Relaxed structures: Fm-3m NdS(100) on Cmcm BaZnOS(110)

5 cells of NdS(100) on 2 of BaZnOS(110), with [031] along [1-12]; the film is strained by +4.7% and −5.0% in the plane and +0.1% along its normal. The learned potential PET-MAD placed the film on the substrate, for up to three pairs of terminations. DFT then relaxed up to 6 Å on each side of the interface, with the rest of the substrate held and the rest of the film rigid, and the same atoms of each slab alone.

The interface (20 Ba, 25 Nd, 20 O, 45 S and 20 Zn atoms), relaxed in r2SCAN+rVV10:
130
Lattice="6.0943 6.7132 0 -6.0943 6.7132 0 0 0 46.08" pbc="T T F"
S 1.523 3.465 6.747
S 1.523 10.178 6.747
Ba -1.524 2.953 7.327
Ba -1.524 9.666 7.327
Ba -4.571 6.78 7.991
Ba 1.523 6.78 7.991
S -1.525 6.024 8.08
S 4.569 6.024 8.08
Zn 1.523 3.237 9.009
Zn 1.523 9.95 9.009
O -0.022 2.082 9.492
O -3.033 8.791 9.491
O -0.022 8.795 9.492
O 3.061 8.791 9.491
Zn -1.525 7.537 9.815
Zn 4.569 7.537 9.815
S 1.524 5.017 10.566
S 1.524 11.73 10.566
Ba -1.523 3.988 10.94
Ba -1.523 10.701 10.94
Ba -4.572 8.08 11.718
Ba 1.522 8.08 11.718
S -1.526 7 12.068
S 4.569 7 12.068
Zn 1.524 4.467 12.832
Zn 1.524 11.18 12.832
O 0 3.259 13.203
O -3.047 9.972 13.203
O 0 9.972 13.203
O 3.047 9.972 13.203
Zn -1.524 2.05 13.573
Zn -1.524 8.764 13.573
S -4.571 6.209 14.355
S 1.524 6.209 14.355
Ba -1.524 5.146 14.681
Ba 4.571 5.146 14.681
Ba 1.524 2.523 15.484
Ba 1.524 9.236 15.484
S -1.524 8.173 15.81
S 4.571 8.173 15.81
Zn -4.571 5.619 16.592
Zn 1.524 5.619 16.592
O -3.047 4.41 16.962
O 0 4.41 16.962
O 3.047 4.41 16.962
O 0 11.123 16.962
Zn -1.524 3.202 17.332
Zn -1.524 9.915 17.332
S -4.571 7.36 18.115
S 1.524 7.36 18.115
Ba -1.524 6.297 18.44
Ba 4.571 6.297 18.44
Ba 1.524 3.675 19.244
Ba 1.524 10.388 19.244
S -1.524 2.611 19.569
S -1.524 9.325 19.569
Zn 1.545 6.749 20.336
Zn -4.616 6.755 20.391
O -3.08 5.537 20.697
O 0 5.554 20.691
O 3.011 5.515 20.809
O -0.044 12.269 20.773
Zn -1.538 4.361 21.09
Zn -1.545 11.069 21.131
S 1.542 8.449 21.874
S 1.503 1.718 21.999
Ba -1.551 7.527 21.958
Ba 4.59 7.497 22.344
Ba 1.463 4.939 23.04
Ba 1.449 11.454 23.08
S -1.486 3.793 23.332
S -1.602 10.356 23.402
Zn 1.604 8.225 24.232
O -0.921 7.144 24.309
Zn 1.313 1.831 24.466
Zn -1.85 5.601 24.649
O 2.93 6.65 24.572
O -0.016 13.081 24.586
Zn 4.39 5.414 24.828
O -3.472 5.22 25.537
Nd -0.875 8.674 25.909
Nd -5.349 6.05 26.665
Nd 2.644 7.31 26.84
S 4.104 4.664 27.069
S 0.251 5.844 27.105
S -0.927 1.873 27.207
Nd 1.562 3.22 27.309
Nd -2.233 4.436 27.365
S -3.023 7.516 27.424
S 1.304 9.849 27.408
Nd 0.324 5.909 30.037
S 2.769 7.282 30.023
S 0.349 12.671 30.012
Nd -0.865 1.933 30.079
S 1.569 3.28 30.127
Nd 3.998 4.621 30.067
Nd -3.326 7.336 30.145
Nd 1.56 9.975 30.144
S -2.111 4.616 30.154
S -0.878 8.639 30.162
S -0.877 1.934 32.986
Nd 1.561 3.277 32.986
Nd -2.096 4.619 32.986
S 3.999 4.619 32.986
S 0.342 5.962 32.986
S -3.314 7.305 32.986
Nd 2.78 7.305 32.986
Nd -0.877 8.647 32.986
S 1.561 9.99 32.986
Nd 0.342 12.675 32.986
Nd -0.877 1.941 35.939
S 1.561 3.282 35.923
S -2.095 4.625 35.923
Nd 3.998 4.626 35.939
Nd 0.342 5.969 35.939
Nd -3.315 7.311 35.939
S 2.78 7.31 35.923
S -0.876 8.653 35.923
Nd 1.561 9.997 35.939
S 0.343 12.681 35.923
Nd 1.563 3.284 38.759
Nd -2.094 4.626 38.759
Nd 2.782 7.312 38.759
Nd -0.875 8.654 38.759
Nd 0.344 12.682 38.759
S -0.873 1.939 39.031
S 4.003 4.624 39.031
S 0.346 5.967 39.031
S -3.311 7.309 39.031
S 1.565 9.995 39.031

The strained slab of Fm-3m NdS(100) alone (25 Nd and 25 S atoms), relaxed in r2SCAN+rVV10:
50
Lattice="6.0943 6.7132 0 -6.0943 6.7132 0 0 0 25.6" pbc="T T F"
S -0.906 1.915 6.923
S 3.969 4.6 6.923
S 0.313 5.942 6.923
S -3.344 7.285 6.923
S 1.532 9.97 6.923
Nd 1.531 3.257 7.234
Nd -2.125 4.6 7.234
Nd 2.75 7.285 7.234
Nd -0.906 8.628 7.234
Nd 0.313 12.656 7.234
Nd -0.907 1.914 9.887
Nd 3.969 4.6 9.887
Nd 0.312 5.942 9.887
Nd -3.344 7.285 9.887
Nd 1.531 9.97 9.887
S 1.531 3.257 9.98
S -2.125 4.599 9.98
S 2.75 7.285 9.98
S -0.907 8.627 9.98
S 0.312 12.655 9.98
S -0.906 1.912 12.8
Nd 1.532 3.255 12.8
Nd -2.125 4.597 12.8
S 3.969 4.597 12.8
S 0.313 5.94 12.8
S -3.344 7.282 12.8
Nd 2.75 7.282 12.8
Nd -0.906 8.625 12.8
S 1.531 9.968 12.8
Nd 0.313 12.653 12.8
S 1.532 3.26 15.737
S -2.125 4.603 15.737
S 2.751 7.288 15.737
S -0.906 8.631 15.737
S 0.313 12.659 15.737
Nd -0.906 1.919 15.752
Nd 3.969 4.604 15.752
Nd 0.312 5.947 15.752
Nd -3.344 7.289 15.752
Nd 1.531 9.975 15.752
Nd 1.533 3.262 18.572
Nd -2.123 4.604 18.572
Nd 2.752 7.29 18.572
Nd -0.904 8.632 18.572
Nd 0.314 12.66 18.572
S -0.902 1.917 18.844
S 3.973 4.602 18.844
S 0.316 5.945 18.844
S -3.34 7.287 18.844
S 1.535 9.973 18.844

The interface (20 Ba, 25 Nd, 20 O, 45 S and 20 Zn atoms), relaxed in r2SCAN+rVV10:
130
Lattice="6.0943 6.7132 0 -6.0943 6.7132 0 0 0 46.08" pbc="T T F"
S -1.526 5.927 6.835
S 4.569 5.927 6.835
Ba -4.569 6.975 6.817
Ba 1.526 6.975 6.817
O 0.084 2.05 8.23
Zn 1.525 3.242 8.152
O -3.134 8.76 8.224
O 0.084 8.763 8.23
O 2.96 8.76 8.224
Zn 1.525 9.956 8.152
Zn -1.523 7.605 8.343
Zn 4.571 7.605 8.343
S -4.57 5.123 9.296
S 1.524 5.123 9.296
Ba -1.523 4.001 9.425
Ba -1.523 10.714 9.425
Ba -4.572 8.018 10.57
Ba 1.522 8.018 10.57
S -1.527 7.028 10.71
S 4.568 7.028 10.71
Zn 1.524 4.447 11.546
Zn 1.524 11.161 11.546
O 0 3.259 11.885
O -3.047 9.972 11.885
O 0 9.972 11.885
O 3.047 9.972 11.885
Zn -1.524 2.05 12.255
Zn -1.524 8.764 12.255
S -4.571 6.209 13.037
S 1.524 6.209 13.037
Ba -1.524 5.146 13.363
Ba 4.571 5.146 13.363
Ba 1.524 2.523 14.166
Ba 1.524 9.236 14.166
S -1.524 8.173 14.492
S 4.571 8.173 14.492
Zn -4.571 5.619 15.274
Zn 1.524 5.619 15.274
O -3.047 4.41 15.644
O 0 4.41 15.644
O 3.047 4.41 15.644
O 0 11.123 15.644
Zn -1.524 3.202 16.014
Zn -1.524 9.915 16.014
S -4.571 7.36 16.797
S 1.524 7.36 16.797
Ba -1.524 6.297 17.122
Ba 4.571 6.297 17.122
Ba 1.524 3.675 17.926
Ba 1.524 10.388 17.926
S -1.524 2.611 18.251
S -1.524 9.325 18.251
Zn -4.571 6.77 19.034
Zn 1.524 6.77 19.034
O -0.004 5.577 19.336
O -3.051 5.562 19.387
O 3.058 5.551 19.388
O -0.007 12.281 19.359
Zn -1.507 4.39 19.741
Zn -1.503 11.057 19.759
S 1.512 1.791 20.585
Ba -1.592 7.535 20.74
Ba 4.644 7.353 20.849
S 1.527 8.309 20.825
Ba 1.657 4.809 21.73
Ba 1.549 11.548 21.828
S -1.415 3.937 22.013
S -1.473 10.547 21.985
O 6.044 6.761 23.003
Zn -4.524 7.867 22.956
O -2.779 6.966 23.074
Zn 1.542 7.879 23.167
Zn -1.419 5.694 23.449
O 2.912 6.526 23.615
O 0.176 6.568 24.028
Zn -1.149 12.122 24.088
Ba -1.467 1.842 24.294
S 1.433 2.966 24.416
S 1.787 9.801 24.388
Ba -1.478 8.89 24.517
Nd 1.876 5.704 25.489
S -0.624 4.593 27.083
S -4.355 6.036 27.13
S 3.994 7.378 27.147
S 0.404 8.659 27.28
S -3.017 9.958 27.291
Nd 2.791 10.055 27.281
Nd -0.742 11.533 27.304
Nd 0.632 1.979 27.35
Nd -1.864 7.133 27.571
Nd -0.714 4.636 30.049
Nd 4.172 7.337 30.048
Nd 2.957 3.275 30.109
Nd -4.357 5.978 30.072
S 1.734 5.977 30.14
Nd 0.512 8.683 30.112
S 2.951 10.007 30.127
S 0.51 1.953 30.154
S -1.907 7.311 30.248
S -0.719 11.369 30.159
Nd 0.514 1.96 33.006
S 2.952 3.302 33.006
S -0.705 4.645 33.006
S -4.361 5.988 33.006
Nd 1.733 5.988 33.006
Nd -1.924 7.33 33.006
S 4.171 7.33 33.006
S 0.514 8.673 33.006
Nd 2.952 10.016 33.006
Nd -0.705 11.358 33.006
S 0.514 1.966 35.943
S 1.733 5.994 35.943
S -1.923 7.336 35.943
S 2.952 10.021 35.943
S -0.704 11.364 35.943
Nd 2.952 3.309 35.959
Nd -0.705 4.652 35.959
Nd -4.362 5.995 35.959
Nd 4.17 7.337 35.959
Nd 0.514 8.68 35.959
Nd 0.516 1.967 38.778
Nd 1.735 5.995 38.778
Nd -1.922 7.337 38.778
Nd 2.953 10.023 38.778
Nd -0.703 11.365 38.778
S 2.956 3.307 39.05
S -0.701 4.65 39.05
S -4.358 5.992 39.05
S 4.175 7.335 39.05
S 0.518 8.678 39.05

The interface (20 Ba, 25 Nd, 20 O, 45 S and 20 Zn atoms), relaxed in r2SCAN+rVV10:
130
Lattice="6.0943 6.7132 0 -6.0943 6.7132 0 0 0 46.08" pbc="T T F"
Zn 1.523 2.069 6.908
Zn 1.523 8.782 6.908
O -0.018 1.108 7.273
O -3.025 7.827 7.27
O -0.018 7.821 7.273
O 3.07 7.827 7.27
Zn -1.524 6.768 7.508
Zn 4.57 6.768 7.508
S 1.522 4.039 7.998
S 1.522 10.752 7.998
Ba -1.523 2.984 8.425
Ba -1.523 9.697 8.425
Ba -4.572 6.848 9.278
Ba 1.523 6.848 9.278
S -1.527 5.845 9.598
S 4.567 5.845 9.598
Zn 1.524 3.32 10.257
Zn 1.524 10.033 10.257
O -0.007 2.144 10.694
O -3.04 8.859 10.694
O -0.007 8.857 10.694
O 3.054 8.859 10.694
Zn -1.524 7.65 11.055
Zn 4.57 7.65 11.055
S -4.571 5.057 11.852
S 1.524 5.057 11.852
Ba -1.524 3.994 12.177
Ba -1.524 10.707 12.177
Ba -4.571 8.085 12.981
Ba 1.524 8.085 12.981
S -1.524 7.022 13.306
S 4.571 7.022 13.306
Zn 1.524 4.467 14.089
Zn 1.524 11.18 14.089
O 0 3.259 14.459
O -3.047 9.972 14.459
O 0 9.972 14.459
O 3.047 9.972 14.459
Zn -1.524 2.05 14.829
Zn -1.524 8.764 14.829
S -4.571 6.209 15.611
S 1.524 6.209 15.611
Ba -1.524 5.146 15.937
Ba 4.571 5.146 15.937
Ba 1.524 2.523 16.74
Ba 1.524 9.236 16.74
S -1.524 8.173 17.066
S 4.571 8.173 17.066
Zn -4.571 5.619 17.848
Zn 1.524 5.619 17.848
O -3.047 4.41 18.218
O 0 4.41 18.218
O 3.047 4.41 18.218
O 0 11.123 18.218
Zn -1.524 3.202 18.589
Zn -1.524 9.915 18.589
S -4.576 7.387 19.388
S 1.507 7.353 19.366
Ba -1.545 6.308 19.707
Ba 4.569 6.312 19.697
Ba 1.513 3.705 20.43
Ba 1.513 10.359 20.491
S -1.489 2.603 20.847
S -1.576 9.329 20.857
Zn -4.596 6.822 21.645
Zn 1.501 6.815 21.634
O -3.077 5.566 21.896
O -0.026 12.289 21.887
O 2.993 5.538 21.953
O -0.007 5.553 21.981
Zn -1.57 4.389 22.337
Zn -1.534 11.116 22.358
S 1.516 8.459 23.21
Ba 4.484 7.457 23.516
Ba -1.47 7.66 23.521
S -4.593 8.096 23.635
Ba 1.409 4.509 24.025
Ba 1.571 11.496 24.068
S -1.573 3.992 24.59
S -1.549 10.842 24.645
S 5.13 6.417 27.124
S 1.505 7.546 27.082
S 0.389 3.557 27.209
S -3.523 4.98 27.183
Nd -4.616 7.653 27.248
S -2.131 8.757 27.202
Nd -0.941 6.089 27.34
Nd 3.886 9.12 27.256
Nd 0.168 10.248 27.335
Nd 2.884 4.83 27.372
Nd 5.133 6.269 30.041
Nd 1.495 7.579 30.022
Nd 0.284 3.57 30.067
Nd -3.399 4.908 30.053
S 2.714 4.902 30.142
S -0.945 6.247 30.119
S -4.606 7.593 30.074
Nd -2.151 8.917 30.071
S 3.924 8.94 30.091
S 0.275 10.275 30.127
S 0.271 3.567 32.955
S -3.386 4.91 32.955
Nd 2.709 4.91 32.955
Nd -0.948 6.252 32.955
S 5.146 6.252 32.955
Nd -4.604 7.595 32.955
S 1.49 7.595 32.955
S -2.167 8.938 32.955
Nd 3.927 8.938 32.955
Nd 0.271 10.28 32.955
Nd 0.271 3.574 35.908
Nd -3.386 4.917 35.908
S 2.709 4.916 35.892
S -0.948 6.258 35.892
Nd 5.146 6.259 35.908
S -4.604 7.601 35.892
Nd 1.49 7.602 35.908
Nd -2.167 8.945 35.908
S 3.928 8.944 35.892
S 0.271 10.286 35.892
Nd 2.71 4.917 38.728
Nd -0.946 6.259 38.728
Nd -4.603 7.602 38.728
Nd 3.929 8.945 38.728
Nd 0.273 10.287 38.728
S 0.275 3.572 39
S -3.382 4.915 39
S 5.15 6.257 39
S 1.494 7.6 39
S -2.163 8.943 39
